Relaxed structures from a DFT study of the aqueous cleavage of the Si-O bond of Si(NH2)3-OSiH3 (a cluster model of silicon oxynitride) by water (helped by H3PO4); 3 further explicit waters

They can include metastable forms and fragments. Learned potentials proposed many of the starting structures.

The reactants' complex (20 H, 3 N, 9 O, 1 P and 2 Si atoms, singlet), relaxed in B3LYP-D4 in a continuum of water:
35
pbc="F F F"
N 0.328 1.212 -1.179
Si 1.958 0.744 -0.921
N 1.891 0.098 0.781
N 2.432 -0.417 -2.035
O 3.056 1.925 -0.81
Si 3.876 3.249 -1.352
O -4.209 0.352 1.904
O -1.67 -0.544 1.756
P -1.325 -1.49 0.627
O -2.33 -2.712 0.572
O 0.081 -2.042 0.652
O -1.587 -0.766 -0.778
O -4.86 -2.045 0.799
O -0.025 1.566 2.227
O 0.937 -3.037 -1.757
H -0.063 1.891 -0.523
H 0.104 1.511 -2.131
H 1.35 -0.802 0.805
H 2.819 -0.074 1.185
H 3.415 -0.527 -2.275
H 1.914 -1.298 -2.127
H 2.914 4.247 -1.875
H 4.812 2.841 -2.425
H 4.628 3.814 -0.21
H -4.451 0.436 2.838
H -3.253 0.08 1.902
H -4.762 -1.142 1.198
H -3.311 -2.472 0.637
H 1.366 0.736 1.428
H -0.904 -0.055 -0.966
H -5.279 -1.901 -0.064
H -0.665 0.817 2.106
H 0.068 1.67 3.186
H 0.138 -3.151 -2.292
H 0.607 -2.711 -0.883

The products' complex (20 H, 3 N, 9 O, 1 P and 2 Si atoms, singlet), relaxed in B3LYP-D4 in a continuum of water:
35
pbc="F F F"
N 1.211 -0.656 1.092
Si 0.861 1.153 1.183
N -0.455 0.751 2.552
N 2.277 1.481 -0.118
O -2.557 -0.86 1.344
Si -3.884 -0.09 0.733
O 2.777 -1.746 -1.031
O -1.923 -2.005 -2.632
P -0.821 -1.203 -1.737
O -1.229 0.265 -1.708
O 0.489 -1.467 -2.466
O -0.839 -1.817 -0.328
O 1.863 0.807 -2.909
O -0.285 1.724 0.181
O 1.631 2.057 2.328
H 1.989 -0.954 0.466
H 0.377 -1.161 0.677
H -1.228 0.155 2.2
H -0.076 0.305 3.394
H 3.196 1.1 0.14
H 2.415 2.492 -0.231
H -4.97 -0.205 1.737
H -4.313 -0.72 -0.543
H -3.617 1.351 0.491
H 2.957 -2.684 -0.868
H 1.943 -1.731 -1.57
H 1.389 -1.077 2.012
H -1.904 -1.255 0.674
H -0.891 1.624 2.866
H 1.316 -0.019 -2.826
H 1.255 1.473 -3.261
H -0.654 1.159 -0.587
H 2.067 1.137 -1.079
H 2.458 2.514 2.118
H -2.829 -1.9 -2.297

An intermediate (20 H, 3 N, 9 O, 1 P and 2 Si atoms, singlet), relaxed in B3LYP-D4 in a continuum of water:
35
pbc="F F F"
N 2.257 0.546 0.776
Si 1.135 0.311 -0.805
N 0.8 -1.509 -0.188
N -0.093 -0.006 -2.278
O 1.446 1.919 -1.338
Si 0.751 3.361 -1.016
O -2.289 -2.848 1.873
O -1.826 -0.16 1.862
P -1.709 0.616 0.572
O -2.446 0.066 -0.625
O -0.208 0.865 0.216
O -2.273 2.086 0.931
O 2.447 -0.35 -1.712
O 0.622 -0.91 2.755
O -1.905 -2.631 -0.91
H 3.19 0.145 0.638
H 2.394 1.538 0.982
H 1.551 -2.135 -0.489
H -0.084 -1.929 -0.526
H 0.045 0.703 -3.003
H -1.081 0.039 -1.977
H 0.896 3.743 0.414
H -0.696 3.382 -1.361
H 1.435 4.387 -1.843
H -1.526 -3.232 2.33
H -2.131 -1.871 1.895
H -2.042 -2.902 0.024
H 0.052 -0.912 -2.731
H -2.301 2.685 0.165
H 2.916 0.327 -2.217
H 0.754 -1.563 0.84
H 0.557 -1.555 3.474
H -0.306 -0.635 2.546
H 1.859 0.121 1.627
H -2.192 -1.689 -0.901

An intermediate (20 H, 3 N, 9 O, 1 P and 2 Si atoms, singlet), relaxed in B3LYP-D4 in a continuum of water:
35
pbc="F F F"
N -0.975 -2.78 -0.948
Si -1.023 -1.129 -0.534
N -2.303 -0.252 0.271
N -1.821 -0.691 -2.281
O 0.275 -0.142 -0.952
Si 1.921 -0.314 -1.008
O -0.297 -1.52 1.133
O -0.378 2.496 -1.331
P -0.647 3.095 0.142
O 0.459 2.612 1.06
O -0.845 4.567 0.004
O -2.026 2.434 0.601
O 0.248 0.489 2.613
O 3.096 3.035 0.591
O 1.505 -3.411 1.351
H -1.299 -3.152 -1.835
H -0.713 -3.514 -0.298
H -2.498 -0.549 1.227
H -3.193 -0.187 -0.223
H -1.211 -0.982 -3.052
H -2.733 -1.131 -2.444
H 2.499 -0.257 0.353
H 2.444 0.802 -1.826
H 2.27 -1.612 -1.633
H -0.05 -0.727 1.738
H 0.416 -2.225 1.219
H -0.132 1.541 -1.3
H 0.332 1.299 2.028
H -1.956 0.319 -2.395
H 1.109 0.393 3.047
H 1.98 -3.564 0.518
H 3.285 3.926 0.918
H 2.126 2.91 0.749
H 2.199 -3.203 1.997
H -2.068 1.424 0.501

An intermediate (20 H, 3 N, 9 O, 1 P and 2 Si atoms, singlet), relaxed in B3LYP-D4 in a continuum of water:
35
pbc="F F F"
N 0.631 -0.23 1.58
Si 1.479 0.207 -0.011
N 2.906 1.115 -0.11
N 0.449 1.884 0.035
O 2.217 -1.32 -0.015
Si 3.095 -2.359 -0.916
O 0.47 -0.237 -1.353
O -4.117 -0.297 1.409
P -2.784 -0.02 0.503
O -1.878 -1.197 0.875
O -2.2 1.325 0.928
O -3.214 -0.021 -0.96
O -0.659 -2.457 -1.072
O -1.357 1.056 -2.418
O -0.828 1.716 3.194
H 1.175 -0.923 2.101
H 0.404 0.549 2.226
H 2.961 2.128 -0.14
H 3.821 0.674 -0.132
H 0.494 2.397 -0.852
H 0.804 2.526 0.751
H 4.51 -1.91 -1.001
H 3.055 -3.696 -0.275
H 2.556 -2.468 -2.296
H -0.272 0.367 -1.825
H 0.079 -1.211 -1.335
H -4.806 0.374 1.277
H -0.306 -0.674 1.367
H -0.562 1.737 0.253
H -1.257 -2.666 -1.806
H -1.24 -2.079 -0.34
H -2.146 0.659 -1.913
H -1.46 0.788 -3.344
H -1.421 1.611 2.4
H -0.598 2.656 3.216

An intermediate (20 H, 3 N, 9 O, 1 P and 2 Si atoms, singlet), relaxed in B3LYP-D4 in a continuum of water:
35
pbc="F F F"
N -0.039 -1.062 -1.489
Si 1.152 -0.567 -0.028
N 2.269 -0.074 1.51
N 0.902 -2.133 0.678
O 2.405 -0.283 -1.056
Si 3.174 0.768 -2.053
O 0.524 2.813 2.184
O -1.497 -2.243 2.075
P -2.604 -1.293 1.407
O -2.537 -1.462 -0.096
O -2.132 0.203 1.778
O -3.902 -1.533 2.101
O 0.171 0.725 0.359
O -1.098 1.949 -1.587
O -3.356 0.488 -1.743
H 0.286 -1.882 -2.01
H -0.984 -1.276 -1.113
H 3.107 -0.658 1.594
H 2.596 0.893 1.432
H 0.671 -2.909 0.058
H 1.562 -2.467 1.38
H 3.626 1.957 -1.29
H 4.344 0.075 -2.638
H 2.259 1.205 -3.137
H -0.163 2.669 2.852
H 0.409 2.072 1.55
H -3.119 -0.239 -1.104
H -0.612 -2.206 1.599
H -1.293 0.457 1.32
H -0.321 1.194 -0.383
H 1.773 -0.136 2.406
H -1.289 2.868 -1.347
H -4.15 0.902 -1.373
H -0.154 -0.313 -2.178
H -1.982 1.498 -1.658

An intermediate (20 H, 3 N, 9 O, 1 P and 2 Si atoms, singlet), relaxed in B3LYP-D4 in a continuum of water:
35
pbc="F F F"
N 0.256 -1.257 -2.713
Si 0.726 -1.363 -0.829
N 1.099 0.432 -0.883
N 1.098 -1.321 1.039
O -0.8 -1.864 -0.555
Si -2.163 -2.269 0.26
O 1.57 2.788 2.809
O -1.135 1.684 -0.142
P -1.442 1.568 1.362
O -1.009 2.796 2.146
O -3.078 1.601 1.496
O -0.957 0.252 1.947
O 1.99 -2.39 -1.068
O -2.02 0.533 -2.409
O 2.928 1.065 1.196
H -0.062 -2.166 -3.067
H -0.551 -0.608 -2.809
H 0.219 0.987 -0.598
H 1.386 0.788 -1.8
H 0.37 -0.716 1.502
H 2.018 -0.935 1.278
H -3.136 -1.156 0.221
H -1.858 -2.647 1.659
H -2.753 -3.441 -0.433
H 1.88 3.701 2.719
H 0.599 2.813 2.558
H 3.758 1.494 0.942
H 1.041 -2.253 1.459
H 2.193 -2.709 -1.96
H -3.5 0.857 1.037
H 1.837 0.718 -0.201
H -2.169 1.252 -3.04
H -1.793 0.982 -1.552
H 0.996 -0.936 -3.347
H 2.459 1.72 1.778

An intermediate (20 H, 3 N, 9 O, 1 P and 2 Si atoms, singlet), relaxed in B3LYP-D4 in a continuum of water:
35
pbc="F F F"
N 0.547 -2.287 1.665
Si -0.228 -1.282 0.154
N -1.409 -2.851 -0.178
N -1.124 -0.415 -1.337
O 0.881 -2.061 -0.903
Si 2.445 -1.886 -1.328
O 1.251 2 -1.555
O -1.34 2.46 -0.839
P -1.618 2.845 0.6
O -2.546 1.744 1.289
O -2.229 4.19 0.837
O -0.264 2.655 1.457
O 1.928 3.755 0.408
O -1.446 -0.629 1.228
O 0.827 0.054 0.398
H 0.882 -3.222 1.413
H 1.36 -1.774 2.018
H -2.409 -2.641 -0.098
H -1.237 -3.643 0.45
H -2.067 -0.759 -1.538
H -0.588 -0.514 -2.204
H 2.685 -0.643 -2.104
H 3.343 -1.876 -0.141
H 2.82 -3.043 -2.181
H 0.308 2.268 -1.423
H 1.301 1.211 -0.97
H -0.087 -2.4 2.462
H 0.529 3.151 1.099
H -1.254 -3.213 -1.124
H 1.826 3.192 -0.404
H 1.828 4.669 0.1
H -2.019 -1.245 1.704
H -1.224 0.604 -1.164
H 0.477 0.769 0.956
H -2.15 0.816 1.252
